Relaxed structures from a DFT study of Cl substituting for Co at the coincidence interface of B20 CoSi(001) with O-terminated α-quartz SiO2(0001)

They can include metastable forms and reference structures, such as a clean host or a free molecule. Learned potentials proposed many of the starting structures, and made any amorphous part.

A periodic cell (ClCo80O84Si116, net moment 21.5 μB), relaxed in r2SCAN with the first 53 atoms held:
281
Lattice="8.7644 0 0 -4.3822 17.5288 0 0.4487 0.4788 22.386" pbc="T T T"
Si 4.961 2.106 0.055
Si 5.24 7.024 0.192
Co 1.742 8.999 0.379
Si 0.798 11.449 0.407
Si 0.875 2.585 0.453
Si -3.545 15.672 0.505
Si 0.904 15.664 0.513
Co 1.72 0.313 0.612
Co 6.08 4.742 0.554
Co 1.71 4.808 0.555
Si 0.775 6.864 0.585
Co 6.117 9.206 0.722
Co 1.696 13.531 0.729
Co 6.09 0.322 0.773
Co -2.66 13.545 0.801
Si -0.496 4.602 1.247
Si 8.269 0.207 1.279
Si -0.508 8.976 1.32
Si 3.877 13.313 1.329
Si 3.868 0.141 1.441
Co 3.057 2.437 1.383
Si 3.843 4.599 1.356
Co -1.408 6.84 1.446
Co 3.075 6.915 1.446
Si 3.875 9.056 1.356
Co -1.292 11.284 1.366
Si -0.504 13.457 1.439
Co 7.423 2.461 1.516
Co 2.893 11.208 1.535
Co -1.381 15.606 1.588
Co 3.031 15.618 1.562
Si 5.923 9.866 20.24
Si 1.779 1.91 20.289
Si 1.935 6.838 20.293
Si 1.665 12.05 20.29
Si -2.712 14.77 20.303
Si 1.408 17.558 20.334
Si 5.902 5.007 20.362
O 5.599 11.293 20.96
O 2.257 5.487 21.055
O 2.32 0.68 21.152
O 5.605 1.396 21.216
O 0.958 2.953 21.24
O -2.026 13.551 21.185
O 5.63 6.295 21.336
O 5.339 15.816 21.296
O 1.158 16.252 21.252
O 1.503 8 21.426
O 6.083 8.739 21.401
O 1.635 10.843 21.438
O 1.351 13.187 21.415
O 6.093 3.86 21.544
Si -2.283 12.115 22.076
Co 0.81 1.577 2.698
Co 5.173 1.585 2.749
Si 1.699 3.803 2.697
Si 6.031 3.778 2.688
Co 0.804 5.927 2.736
Co 5.167 5.919 2.716
Si 1.689 8.175 2.708
Si 6.028 8.153 2.746
Co 0.771 10.277 2.668
Co 5.175 10.336 2.788
Si -2.736 12.515 2.77
Si 1.658 12.564 2.794
Co 0.787 14.72 2.847
Co 5.143 14.704 2.793
Si 1.686 16.945 2.811
Si -2.724 16.957 2.778
Si -1.34 5.969 3.54
Si -1.364 10.354 3.535
Si 3.031 1.606 3.566
Si 7.425 1.596 3.575
Co -0.429 3.724 3.648
Co 3.924 3.725 3.634
Si 3.042 5.979 3.559
Co -0.431 8.115 3.636
Co 3.926 8.111 3.647
Si 3.036 10.35 3.586
Si -1.362 14.742 3.638
Si 3.033 14.748 3.629
Co -0.451 12.473 3.665
Co 3.91 12.488 3.703
Co -0.439 16.892 3.71
Co 3.934 16.904 3.674
Co 1.711 0.305 4.923
Co 6.096 0.308 4.947
Co 1.737 4.647 4.892
Co 6.121 4.643 4.861
Si 5.241 6.783 4.942
Co 6.096 9.031 4.897
Co 1.726 9.057 4.896
Co -2.675 13.426 4.923
Co 1.722 13.41 4.949
Si 0.863 2.426 4.982
Si 5.214 2.425 4.967
Si 0.865 6.784 4.96
Si 0.836 11.171 4.981
Si 5.245 11.179 4.986
Si -3.555 15.578 5.001
Si 0.84 15.575 5.056
Si 8.228 0.237 5.821
Co 7.339 2.495 5.809
Si -0.509 4.627 5.769
Si 3.854 4.601 5.791
Co -1.382 6.849 5.779
Co 2.994 6.853 5.82
Si -0.534 8.998 5.77
Si 3.86 8.976 5.79
Co -1.384 11.223 5.837
Si -0.511 13.377 5.793
Si 3.852 13.392 5.817
Co -1.415 15.655 5.829
Si 3.814 0.239 5.852
Co 2.987 2.466 5.874
Co 2.941 11.253 5.861
Co 2.966 15.642 5.858
Co 5.157 1.531 7.093
Co 0.746 1.57 7.117
Co 0.842 5.923 7.094
Co 5.181 5.941 7.059
Si 6.072 8.19 7.115
Co 0.83 10.251 7.087
Co 5.139 10.308 7.104
Co 5.138 14.73 7.138
Si 1.685 3.771 7.209
Si 6.055 3.757 7.208
Si 1.708 8.127 7.21
Si -2.738 12.542 7.163
Co 0.812 14.702 7.193
Si -2.753 16.95 7.216
Si 1.62 16.959 7.309
Si 1.651 12.507 7.394
Si -1.404 14.659 7.79
Si 7.35 1.552 7.948
Si -1.285 6.033 7.93
Si 2.989 14.73 7.944
Co 3.921 3.733 8.011
Co -0.434 3.811 8
Si 3.07 6.008 8.005
Co -0.438 8.137 7.985
Si 3.007 10.317 7.964
Co 3.918 12.497 7.98
Co -0.562 12.591 7.984
Si 3.086 1.617 8.111
Co 3.922 8.109 8.107
Si -1.227 10.428 8.05
Co 3.85 16.953 8.051
Co -0.548 16.825 8.246
Co 6.084 4.795 9.183
Co 6.167 9.121 9.192
Co 1.627 0.377 9.255
Si 5.413 6.915 9.269
Co -2.742 13.431 9.312
Co 1.764 4.767 9.356
Co 1.722 9 9.379
Si 5.215 11.158 9.445
Co 1.734 16.034 9.438
Si 0.618 2.372 9.54
Si 0.913 6.865 9.523
Co 0.674 11.235 9.488
Co 5.431 0.844 9.603
Co 2 13.467 9.559
Si -2.477 15.724 9.649
Co -0.257 14.505 9.738
Co 7.058 2.693 9.811
Co 4.119 15.197 9.829
Co 2.942 11.172 9.986
Si 3.976 4.633 10.073
Si -0.604 4.795 10.124
Si -0.508 9.163 10.149
Co -1.279 7.017 10.155
Si 3.998 9.126 10.227
Si 3.252 17.714 10.171
Co 2.841 2.56 10.297
Si -1.099 12.364 10.351
Si -0.893 17.731 10.505
Si 4.091 13.011 10.566
Si 1.637 14.825 11.291
Si 5.629 2.101 11.411
Si 1.566 4.112 11.449
Si 1.584 10.069 11.375
O 4.217 8.53 11.758
O 3.784 17.698 11.75
O -0.022 4.651 11.893
Cl 4.363 5.675 11.859
O -1.385 12.032 11.949
O 4.16 2.62 12.05
O 7.262 6.819 12.004
O -0.033 9.826 12.005
O 0.147 14.85 12.047
O -1.153 17.083 12.019
O 4.379 12.956 12.195
O 2.616 14.871 12.6
O 6.429 1.825 12.821
O 2.274 9.81 12.845
O 2.219 4.12 12.945
Si -0.804 5.787 12.958
Si -0.796 10.948 12.988
Si -0.583 15.946 13.021
Si 7.773 0.948 13.117
Si 3.442 8.734 13.166
Si 3.545 13.755 13.319
Si 3.488 3.206 13.434
O 0.226 1.874 13.653
O 6.992 4.85 13.835
O 2.763 7.391 13.774
O -1.909 10.119 13.763
O 0.302 6.468 13.893
O -1.703 15.143 13.853
O 0.209 11.685 14.001
O 0.446 16.661 14.022
O 2.645 12.708 14.133
O 2.83 1.974 14.234
O 4.428 9.306 14.287
O 4.547 14.531 14.283
O 2.999 17.425 14.27
O 4.512 4.01 14.357
Si 1.548 6.982 14.766
Si 1.327 1.921 14.851
Si 5.893 9.515 14.899
Si -2.753 14.547 14.926
Si 5.957 4.4 14.98
Si 1.428 12.112 14.985
Si 1.656 16.978 15.041
O -2.372 13.053 15.438
O 6.475 8.111 15.456
O 1.21 0.553 15.667
O 6.531 3.092 15.725
O 1.964 5.773 15.741
O 1.137 8.274 15.655
O 1.126 3.231 15.77
O 1.956 10.803 15.752
O 2.045 15.627 15.822
O 5.557 0.632 16.036
O 5.747 5.617 16.019
O 5.758 10.564 16.108
O 0.946 13.23 16.06
O -2.847 15.483 16.22
Si 6.093 7.067 16.639
Si 1.474 9.53 16.613
Si 1.51 4.523 16.664
Si 5.968 12.063 16.655
Si 6.031 1.983 16.798
Si -3.001 16.968 16.808
Si 1.446 14.556 16.866
O 4.587 12.532 17.348
O 4.78 7.616 17.395
O 0.118 9.948 17.393
O 0.185 4.869 17.527
O 4.81 2.597 17.644
O 2.784 4.267 17.605
O 2.662 9.188 17.642
O 0.18 15.228 17.595
O -1.624 17.25 17.596
O 7.294 1.656 17.733
O 7.335 6.949 17.665
O -1.599 11.994 17.741
O 4.447 16.994 17.743
O 2.619 14.199 17.916
Si 3.844 8.426 18.422
Si -0.602 10.934 18.444
Si -0.496 5.94 18.53
Si 3.811 13.303 18.539
Si -0.633 16.323 18.47
Si 8.222 0.685 18.626
Si 3.842 3.516 18.551
O 0.722 1.537 19.119
O 0.392 17.401 19.1
O 4.735 9.521 19.22
O 0.495 11.831 19.22
O 4.754 4.626 19.323
O 0.666 6.774 19.265
O 4.905 14.173 19.333
O 3.212 7.404 19.479
O -1.428 10.002 19.475
O 3.076 12.243 19.537
O -1.512 15.455 19.499
O 3.067 2.623 19.614
O 7.31 5.182 19.6
O 2.935 17.584 19.799

A periodic cell (ClCo80O84Si116, net moment 23.3 μB), relaxed in r2SCAN with the first 53 atoms held:
281
Lattice="8.7644 0 0 -4.3822 17.5288 0 0.4487 0.4788 22.386" pbc="T T T"
Si 4.961 2.106 0.055
Si 5.24 7.024 0.192
Co 1.742 8.999 0.379
Si 0.798 11.449 0.407
Si 0.875 2.585 0.453
Si -3.545 15.672 0.505
Si 0.904 15.664 0.513
Co 1.72 0.313 0.612
Co 6.08 4.742 0.554
Co 1.71 4.808 0.555
Si 0.775 6.864 0.585
Co 6.117 9.206 0.722
Co 1.696 13.531 0.729
Co 6.09 0.322 0.773
Co -2.66 13.545 0.801
Si -0.496 4.602 1.247
Si 8.269 0.207 1.279
Si -0.508 8.976 1.32
Si 3.877 13.313 1.329
Si 3.868 0.141 1.441
Co 3.057 2.437 1.383
Si 3.843 4.599 1.356
Co -1.408 6.84 1.446
Co 3.075 6.915 1.446
Si 3.875 9.056 1.356
Co -1.292 11.284 1.366
Si -0.504 13.457 1.439
Co 7.423 2.461 1.516
Co 2.893 11.208 1.535
Co -1.381 15.606 1.588
Co 3.031 15.618 1.562
Si 5.923 9.866 20.24
Si 1.779 1.91 20.289
Si 1.935 6.838 20.293
Si 1.665 12.05 20.29
Si -2.712 14.77 20.303
Si 1.408 17.558 20.334
Si 5.902 5.007 20.362
O 5.599 11.293 20.96
O 2.257 5.487 21.055
O 2.32 0.68 21.152
O 5.605 1.396 21.216
O 0.958 2.953 21.24
O -2.026 13.551 21.185
O 5.63 6.295 21.336
O 5.339 15.816 21.296
O 1.158 16.252 21.252
O 1.503 8 21.426
O 6.083 8.739 21.401
O 1.635 10.843 21.438
O 1.351 13.187 21.415
O 6.093 3.86 21.544
Si -2.283 12.115 22.076
Co 0.808 1.559 2.699
Si 1.693 3.795 2.688
Si 6.034 3.768 2.69
Co 0.803 5.93 2.73
Co 5.161 5.905 2.709
Si 6.015 8.138 2.734
Si 1.682 8.169 2.704
Co 0.765 10.268 2.666
Co 5.176 1.573 2.762
Co 5.17 10.328 2.794
Si -2.745 12.507 2.768
Si 1.655 12.556 2.79
Co 5.144 14.702 2.795
Si -2.724 16.947 2.784
Si 1.676 16.93 2.808
Co 0.784 14.708 2.851
Si -1.349 5.939 3.526
Si -1.373 10.347 3.528
Si 3.023 1.59 3.57
Si 7.429 1.593 3.579
Co -0.425 3.717 3.624
Co 3.93 3.702 3.633
Si 3.036 5.968 3.551
Co -0.453 8.095 3.642
Co 3.92 8.105 3.636
Si 3.024 10.335 3.582
Si -1.365 14.727 3.639
Si 3.03 14.726 3.618
Co -0.443 12.46 3.67
Co 3.894 12.472 3.703
Co -0.453 16.884 3.709
Co 3.93 16.878 3.697
Co 1.7 0.283 4.947
Co 6.109 0.27 4.927
Co 1.725 4.629 4.872
Co 6.108 4.64 4.876
Si 0.852 6.764 4.941
Si 5.209 6.759 4.927
Co 1.705 9.039 4.889
Co 6.09 8.999 4.884
Co -2.671 13.397 4.929
Si 0.854 2.412 4.983
Si 5.21 2.391 4.989
Si 0.829 11.146 4.984
Si 5.231 11.158 4.985
Co 1.725 13.41 4.966
Si -3.547 15.546 5.004
Si 0.827 15.565 5.048
Si 8.234 0.23 5.819
Co 7.372 2.461 5.821
Si -0.516 4.579 5.774
Si 3.841 4.578 5.756
Co -1.42 6.82 5.774
Co 2.973 6.82 5.816
Si 3.837 8.944 5.781
Si -0.549 8.98 5.759
Co -1.397 11.193 5.824
Si -0.518 13.341 5.804
Si 3.856 13.345 5.824
Si 3.805 0.213 5.864
Co 2.967 2.438 5.857
Co 2.931 11.227 5.868
Co -1.404 15.616 5.851
Co 2.939 15.615 5.862
Co 5.161 5.905 7.042
Co 5.104 1.499 7.12
Co 0.806 5.902 7.08
Si 6.018 8.133 7.112
Co 0.81 10.234 7.092
Co 5.119 10.268 7.096
Co 5.131 14.67 7.132
Co 0.774 1.553 7.168
Si 6.055 3.716 7.175
Si 1.7 3.785 7.237
Si 1.675 8.117 7.157
Si -2.735 12.496 7.176
Co 0.827 14.666 7.188
Si -2.765 16.882 7.201
Si 1.588 16.921 7.33
Si 1.653 12.46 7.433
Si -1.399 14.599 7.81
Si 7.259 1.491 7.908
Co 3.899 3.745 7.938
Si 7.451 5.985 7.924
Co -0.474 8.092 7.931
Si 2.928 5.88 7.978
Si 2.988 10.275 7.97
Si -1.276 10.388 8.016
Co 3.928 12.445 8.005
Co -0.556 12.527 7.993
Si 3.005 14.673 7.959
Co 3.817 16.906 7.969
Co -0.412 3.781 8.055
Co 3.86 8.036 8.077
Si 3.094 1.596 8.215
Co -0.538 16.741 8.286
Co 6.106 4.751 9.152
Co 6.117 9.049 9.172
Co -2.814 17.718 9.245
Si 5.306 6.838 9.333
Co -2.711 13.362 9.339
Si 0.365 2.061 9.432
Si 0.797 6.741 9.364
Co 1.734 8.919 9.39
Co 0.679 11.134 9.513
Si 5.233 11.106 9.469
Co 1.816 15.981 9.485
Co 2.011 13.412 9.594
Co 5.588 0.676 9.748
Co 7.056 2.667 9.822
Co -0.247 14.496 9.782
Co 4.221 15.203 9.8
Si -2.338 15.62 9.771
Si 4.032 4.811 9.879
Si -0.519 9.098 10.004
Co 2.964 11.093 10.006
Co -1.353 6.978 10.142
Co 3.907 2.575 10.201
Si -0.709 4.735 10.196
Co 2.86 6.652 10.192
Si 3.996 9.039 10.171
Si 3.481 17.585 10.278
Si -1.012 12.353 10.401
Si -0.892 17.726 10.514
Si 4.093 12.974 10.555
Cl 1.825 2.966 11.077
Si 1.654 14.783 11.343
Si 1.628 10.034 11.455
Si 5.887 2.216 11.554
Si 1.941 5.193 11.569
O 4.063 8.105 11.604
O 0.237 4.983 11.892
O 3.94 17.621 11.886
O 7.125 6.81 12.041
O -1.283 12.085 12.014
O 0.177 14.934 12.093
O -1.115 17.168 12.085
O 4.553 3.002 12.189
O 4.342 12.851 12.185
O 0.193 9.961 12.297
O 2.625 14.787 12.656
O 2.561 9.789 12.803
O 6.642 1.822 12.94
O 2.704 4.811 12.957
Si -0.65 6.017 12.962
Si 3.681 8.671 13.101
Si -0.518 11.172 13.114
Si -0.428 16.088 13.087
Si 7.988 0.947 13.217
Si 3.708 13.79 13.33
Si 3.762 3.675 13.456
O 0.553 6.86 13.642
O 0.423 1.94 13.659
O 4.957 9.334 13.796
O 0.568 12.096 13.873
O 4.856 14.71 13.948
O 0.712 16.858 13.922
O 3.073 7.513 14.05
O 7.437 5.037 14.055
O -1.403 15.33 14.117
O 2.962 2.507 14.216
O -1.474 10.462 14.175
O 4.839 4.432 14.34
O 3.241 17.502 14.448
O 3.027 12.875 14.465
Si 1.518 2.11 14.844
Si 1.675 7.123 14.779
Si 6.079 9.695 14.887
Si -2.647 14.704 14.933
Si 6.257 4.62 15.077
Si 1.655 12.277 15.057
Si 1.808 17.103 15.087
O -2.382 13.203 15.496
O 1.631 0.685 15.567
O 6.587 8.334 15.6
O 1.883 5.799 15.662
O 1.185 8.337 15.72
O 1.991 10.855 15.732
O 6.634 3.228 15.788
O 1.104 3.273 15.882
O 2.07 15.727 15.872
O 5.504 10.717 15.997
O 5.665 0.763 16.055
O 6.011 5.795 16.142
O 1.064 13.3 16.167
O -3.004 15.63 16.191
Si 1.472 9.63 16.637
Si 5.869 12.159 16.634
Si 1.427 4.637 16.689
Si 6.143 7.277 16.743
Si -3.013 17.14 16.739
Si 6.002 2.152 16.826
Si 1.457 14.677 16.927
O 4.711 7.729 17.333
O 0.088 10.057 17.349
O 4.497 12.665 17.317
O 0.056 5.062 17.435
O 4.654 2.764 17.47
O 4.318 17.349 17.459
O 0.126 15.328 17.551
O 2.65 4.455 17.721
O 2.606 9.302 17.732
O -1.711 11.981 17.732
O -1.748 17.279 17.724
O 7.269 7.196 17.901
O 7.118 1.903 17.959
O 2.583 14.368 18.049
Si 3.801 8.483 18.432
Si -0.647 10.988 18.439
Si 3.761 3.604 18.531
Si -0.68 16.364 18.504
Si 8.14 0.827 18.605
Si -0.552 6.051 18.564
Si 3.764 13.389 18.558
O 0.685 1.564 19.146
O 0.354 17.436 19.124
O 4.722 9.54 19.237
O 0.459 11.865 19.236
O 4.745 4.633 19.329
O 0.665 6.792 19.287
O 4.901 14.205 19.337
O 3.201 7.412 19.46
O -1.434 10.016 19.468
O 3.057 12.272 19.514
O -1.48 15.427 19.532
O 3.045 2.624 19.564
O 7.303 5.192 19.597
O 2.919 17.556 19.734

A slab (ClCo80O84Si116, net moment 15.4 μB), relaxed in r2SCAN with the first 53 atoms held:
281
Lattice="8.7644 0 0 -4.3822 17.5288 0 0 0 35.24" pbc="T T F"
Si 1.779 1.91 15.223
Si 1.935 6.838 15.227
Si 5.923 9.866 15.174
Si 1.665 12.05 15.224
Si -2.712 14.77 15.237
Si 5.79 0.029 15.268
Si 5.902 5.007 15.296
O 5.599 11.293 15.894
O 2.257 5.487 15.989
O 2.32 0.68 16.086
O -2.026 13.551 16.119
O 5.605 1.396 16.151
O 0.958 2.953 16.174
O -3.425 15.816 16.23
O 1.158 16.252 16.186
O 5.63 6.295 16.271
O 6.083 8.739 16.335
O 1.351 13.187 16.349
O 1.503 8 16.36
O 1.635 10.843 16.373
O 6.093 3.86 16.478
Si -2.283 12.115 17.011
Si 5.41 2.585 17.376
Si 5.689 7.503 17.513
Co 2.191 9.478 17.699
Si 1.246 11.928 17.727
Si 1.324 3.064 17.773
Si 1.353 16.142 17.834
Si -3.097 16.15 17.826
Co 2.169 0.791 17.932
Co 6.529 5.221 17.875
Co 2.159 5.287 17.875
Si 1.224 7.343 17.906
Co -2.199 9.685 18.043
Co 2.145 14.01 18.05
Co 6.538 0.801 18.093
Co -2.212 14.024 18.121
Si -0.047 0.686 18.599
Si -0.047 5.081 18.567
Si -0.059 9.455 18.641
Si 4.325 13.792 18.649
Co 3.506 2.916 18.703
Si 4.292 5.077 18.677
Si 4.324 9.534 18.676
Co -0.844 11.763 18.687
Si 4.316 0.619 18.761
Co 7.871 2.94 18.836
Co -0.959 7.318 18.767
Co 3.523 7.393 18.766
Si -0.055 13.936 18.759
Co 3.342 11.687 18.855
Co -0.933 16.084 18.909
Co 3.48 16.097 18.883
O 3.844 3.487 6.537
O -0.76 5.77 6.504
O 3.69 8.124 6.611
O -0.449 11.111 6.557
O -0.419 16.076 6.574
O 7.139 1.266 6.731
O 3.517 12.85 6.783
O 6.395 2.263 7.752
O 1.088 4.449 7.751
O 1.149 9.531 7.79
O 1.084 14.441 7.925
O 2.405 15.055 7.936
O 2.388 5.027 8.036
Si -0.183 5.532 7.992
Si 3.531 3.783 8.1
Si 3.531 8.797 8.071
O 2.456 10.095 8.08
Si -0.074 10.657 8.057
Si 3.466 13.757 8.114
Si -0.1 15.622 8.086
Si 7.649 1.362 8.267
O 4.852 14.472 8.535
O 0.299 1.999 8.615
O 4.866 9.467 8.677
O 0.43 6.813 8.756
O -1.314 9.949 8.805
O -1.334 14.915 8.844
O 2.893 2.532 8.913
O 4.759 4.417 8.934
O 7.416 4.907 8.924
O 0.468 11.815 9.04
O 0.448 16.805 9.044
O 3.004 7.639 9.074
O 7.361 0.179 9.312
O 2.985 12.823 9.345
Si 6.143 9.564 9.649
Si -2.713 14.598 9.604
Si 1.508 2.201 9.672
Si 6.116 4.526 9.795
Si 1.614 7.2 9.771
Si 1.658 12.227 10.036
Si 1.663 17.111 10.048
O 6.434 8.153 10.387
O -2.513 13.224 10.435
O 1.641 0.843 10.515
O 6.43 3.107 10.526
O 1.102 8.461 10.645
O 1.171 3.412 10.686
O -3.089 15.757 10.663
O 1.899 5.977 10.787
O 5.813 10.656 10.804
O 2.121 15.774 10.827
O 5.869 5.641 10.949
O 2.117 10.938 10.898
O 5.529 0.691 11.112
O 1.068 13.342 11.061
Si -2.837 12.09 11.519
Si -2.984 17.125 11.494
Si 1.472 4.676 11.626
Si 6.086 7.114 11.561
Si 1.506 9.65 11.633
Si 5.979 2.114 11.723
Si 1.544 14.668 11.844
O 4.733 7.597 12.312
O 4.552 12.43 12.31
O 0.129 10.049 12.372
O 4.409 17.28 12.364
O 4.733 2.749 12.515
O 0.103 4.939 12.451
O -1.693 17.083 12.464
O 2.693 4.416 12.648
O -1.656 12.009 12.643
O 0.272 15.273 12.618
O 7.237 1.894 12.721
O -1.484 7.052 12.669
O 2.619 9.185 12.701
O 2.718 14.289 12.893
Si 8.181 0.795 13.449
Si 3.84 8.402 13.372
Si -0.637 11.011 13.387
Si -0.65 16.326 13.415
Si 3.78 3.596 13.49
Si -0.538 6.009 13.468
Si 3.832 13.282 13.467
O 0.699 1.521 14.086
O 0.285 17.456 14.11
O 0.655 6.79 14.223
O 4.75 9.492 14.163
O 0.442 11.906 14.204
O 4.721 4.652 14.303
O 4.941 14.137 14.267
O -1.427 10.051 14.434
O 3.053 2.633 14.54
O 3.242 7.378 14.456
O 3.068 12.245 14.478
O -1.494 15.452 14.475
O 7.267 0.054 14.585
O 7.304 5.209 14.552
Co 1.257 2.027 20.024
Si 6.487 4.249 20.007
Si 2.153 4.279 20.012
Co 1.27 6.406 20.047
Co 5.629 6.397 20.024
Si 2.133 8.656 20.035
Co 1.224 10.764 19.988
Co 5.631 2.045 20.087
Si 6.491 8.634 20.074
Co 5.618 10.807 20.12
Si -2.296 12.987 20.101
Si 2.104 13.033 20.121
Co -3.17 15.181 20.127
Si -2.28 17.406 20.112
Si 2.133 17.412 20.129
Co 1.236 15.188 20.175
Si 3.49 2.074 20.878
Si 7.882 2.069 20.902
Co 4.39 4.192 20.94
Si -0.876 6.447 20.853
Si 3.5 6.452 20.867
Si -0.913 10.824 20.861
Si 3.473 10.825 20.919
Co 0.031 4.183 20.953
Co 0.002 8.601 20.954
Co 4.382 8.591 20.974
Co 0.006 12.944 21.013
Co 4.341 12.946 21.046
Si -0.919 15.2 20.976
Si 3.484 15.199 20.954
Co 4.381 17.354 21.041
Co 0.008 17.347 21.052
Co 2.196 0.747 22.242
Co 2.2 5.113 22.2
Co 6.578 5.117 22.17
Si 1.323 7.267 22.236
Co -2.227 9.507 22.235
Co 2.184 9.524 22.237
Co 6.581 0.761 22.274
Si 1.33 2.879 22.283
Si 5.69 2.888 22.297
Si 5.699 7.257 22.261
Si 1.295 11.633 22.326
Si 5.677 11.639 22.338
Co -2.225 13.87 22.27
Co 2.176 13.883 22.305
Si -3.081 16.022 22.342
Si 1.291 16.03 22.376
Co 3.479 2.915 23.145
Si -0.059 5.082 23.054
Si 4.336 5.074 23.07
Co -0.932 7.313 23.106
Co 3.456 7.308 23.117
Si -0.086 9.464 23.083
Si 4.309 9.455 23.125
Si -0.054 0.699 23.169
Si 4.308 0.706 23.191
Co 7.812 2.948 23.153
Co -0.947 11.678 23.178
Co 3.405 11.718 23.243
Si -0.094 13.834 23.158
Si 4.289 13.82 23.193
Co -0.949 16.138 23.23
Co 3.397 16.091 23.217
Co 1.263 6.377 24.345
Co 1.282 2.032 24.431
Si 2.144 4.228 24.404
Co 5.666 6.383 24.391
Co 1.275 10.715 24.428
Co -3.188 15.137 24.446
Co 5.652 2.013 24.461
Si 6.557 4.28 24.504
Si 2.165 8.616 24.462
Si 6.516 8.62 24.471
Co 5.58 10.755 24.484
Si -2.299 12.976 24.526
Co 1.217 15.158 24.499
Si 2.122 17.406 24.62
Si 2.117 12.961 24.723
Si -2.26 17.383 24.668
Si 7.927 2.098 25.318
Co 4.433 4.245 25.322
Co 0.024 4.25 25.305
Si 3.556 6.448 25.256
Si -0.864 6.47 25.264
Co 4.399 8.534 25.346
Co 0.002 8.602 25.292
Si -1.056 15.145 25.256
Si 3.515 2.143 25.352
Si -0.822 10.86 25.358
Co -0.054 13.017 25.361
Si 3.532 15.264 25.417
Co 4.363 17.434 25.361
Si 3.445 10.843 25.487
Co 4.34 12.917 25.51
Co 0 17.348 25.54
Co 2.203 5.142 26.434
Si 1.296 7.164 26.534
Co 6.628 5.223 26.615
Co 2.226 9.343 26.636
Co -2.173 9.5 26.595
Co 2.254 0.895 26.705
Co 6.569 0.9 26.686
Co -2.276 13.642 26.698
Co 2.117 14.066 26.722
Co 1.2 11.484 26.846
Si 5.762 11.557 26.777
Si 1.306 2.963 26.854
Si 5.733 3.079 26.881
Si 5.715 7.308 26.914
Co -2.746 16.039 26.894
Si 1.466 16.291 27.122
Co -0.239 15.001 27.214
Co 7.912 3.033 27.441
Si 0.031 0.863 27.484
Co 3.465 3.212 27.53
Si 4.477 5.231 27.463
Co 3.364 7.228 27.512
Co -0.743 7.385 27.492
Si 4.356 9.341 27.519
Si -0.03 9.612 27.451
Co 3.612 16.259 27.487
Si 4.473 1.182 27.647
Si 0.032 5.143 27.568
Si 4.433 14.121 27.563
Si -0.333 12.867 27.65
Si -1.022 16.787 28.139
Si 2.439 5.229 28.734
Si 1.421 8.05 28.73
Cl 3.988 13.209 29.414
